Relaxed structures: GaAs0.625Sb0.375/GaAs on GaAs(110)

Each layer is strained to the substrate's lattice, and an alloy is one quasirandom cell.

A superlattice of the two layers (As52Ga64Sb12), relaxed in r2SCAN:
128
Lattice="7.9917 0 0 0 11.302 0 0 0 32.7669" pbc="T T T"
Ga 3.996 5.568 0.928
As 1.986 4.206 1.038
As 6.01 4.206 1.006
As 1.975 9.914 1.012
Sb 6.004 9.894 1.047
Ga 0.083 0.108 1.053
Ga 3.899 0.08 1.112
Ga 0.005 5.635 1.072
Ga 5.996 2.809 3.01
Ga 1.909 8.55 3.019
As 0.03 1.475 3.091
As 3.962 1.472 3.14
Ga 1.991 2.906 3.132
As 0.056 6.998 3.135
Sb 3.964 7.009 3.072
Ga 6.104 8.414 3.153
Ga 0.004 0.264 5.228
As 1.95 4.172 5.248
Sb 6.02 4.188 5.227
Ga 3.874 5.585 5.214
Sb 1.962 9.937 5.228
Sb 6.029 9.941 5.238
Ga 3.99 0.198 5.252
Ga 0.102 5.732 5.254
Ga 1.984 2.88 7.35
Sb 3.968 7.021 7.349
Ga 6.104 8.442 7.342
As 0.024 1.465 7.367
As 3.966 1.461 7.375
Ga 6.003 2.799 7.436
As 0.048 7.013 7.372
Ga 1.907 8.555 7.44
Ga 0.08 0.143 9.434
Ga 3.891 0.093 9.435
As 1.971 4.189 9.433
As 6.028 4.196 9.426
Ga 3.995 5.499 9.429
Ga 0.012 5.638 9.43
As 1.955 9.951 9.429
Sb 6.012 9.92 9.458
Ga 6.003 2.803 11.418
Ga 1.908 8.55 11.415
As 0.029 1.477 11.49
As 3.962 1.474 11.483
Ga 1.983 2.9 11.527
As 0.052 7.004 11.493
Sb 3.964 7.01 11.515
Ga 6.103 8.424 11.564
Ga 3.994 0.192 13.59
Ga 0.002 0.264 13.616
As 1.948 4.172 13.648
Sb 6.021 4.186 13.625
Ga 0.094 5.741 13.62
Sb 1.962 9.938 13.618
Ga 3.879 5.586 13.659
Sb 6.032 9.939 13.659
As 3.983 1.432 15.717
Ga 1.993 2.855 15.742
As 0.026 7.033 15.729
As 0.013 1.438 15.768
Ga 5.997 2.797 15.828
Sb 3.985 7.036 15.786
Ga 1.91 8.54 15.821
Ga 6.097 8.502 15.816
Ga 3.991 11.297 17.725
Ga 0.004 0.02 17.78
As 1.986 4.201 17.789
As 6.01 4.204 17.821
Ga 0.005 5.631 17.756
As 1.982 9.91 17.817
As 6.011 9.904 17.797
Ga 3.995 5.562 17.902
As 3.999 1.388 19.756
As 7.989 1.392 19.802
Ga 1.992 2.79 19.785
Ga 6 2.797 19.808
As 7.99 7.048 19.761
As 3.999 7.054 19.824
Ga 1.996 8.458 19.792
Ga 5.997 8.471 19.785
As 2.001 4.22 21.775
As 5.991 4.222 21.794
Ga 0.001 5.631 21.77
Ga 3.996 5.637 21.808
As 2 9.865 21.792
As 5.993 9.867 21.787
Ga 0.001 11.272 21.789
Ga 3.996 11.281 21.77
As 0.001 1.392 23.782
As 3.995 1.392 23.775
Ga 1.997 2.806 23.775
Ga 5.995 2.804 23.786
As 0.002 7.038 23.779
As 3.995 7.042 23.8
Ga 5.994 8.45 23.779
Ga 1.998 8.453 23.79
As 1.997 4.209 25.781
As 5.994 4.211 25.788
Ga 0.001 5.626 25.784
Ga 3.995 5.622 25.783
As 1.996 9.87 25.785
As 5.996 9.872 25.764
Ga 0 11.283 25.781
Ga 3.996 11.282 25.782
As 3.998 1.383 27.796
As 7.99 1.383 27.789
Ga 1.997 2.792 27.778
Ga 5.995 2.8 27.787
As 3.998 7.048 27.764
As 7.99 7.043 27.787
Ga 1.998 8.456 27.781
Ga 5.994 8.461 27.756
Ga 3.989 5.631 29.747
As 2.001 4.221 29.762
As 5.99 4.221 29.779
Ga 0.006 5.623 29.789
As 2 9.864 29.786
As 5.992 9.865 29.753
Ga 0.002 11.272 29.794
Ga 3.994 11.283 29.814
As 3.979 7.024 31.742
Ga 5.994 8.396 31.697
As 0.015 1.422 31.768
As 3.981 1.417 31.818
Ga 1.993 2.832 31.77
Ga 6 2.806 31.776
As 0.014 7.022 31.806
Ga 1.995 8.465 31.79
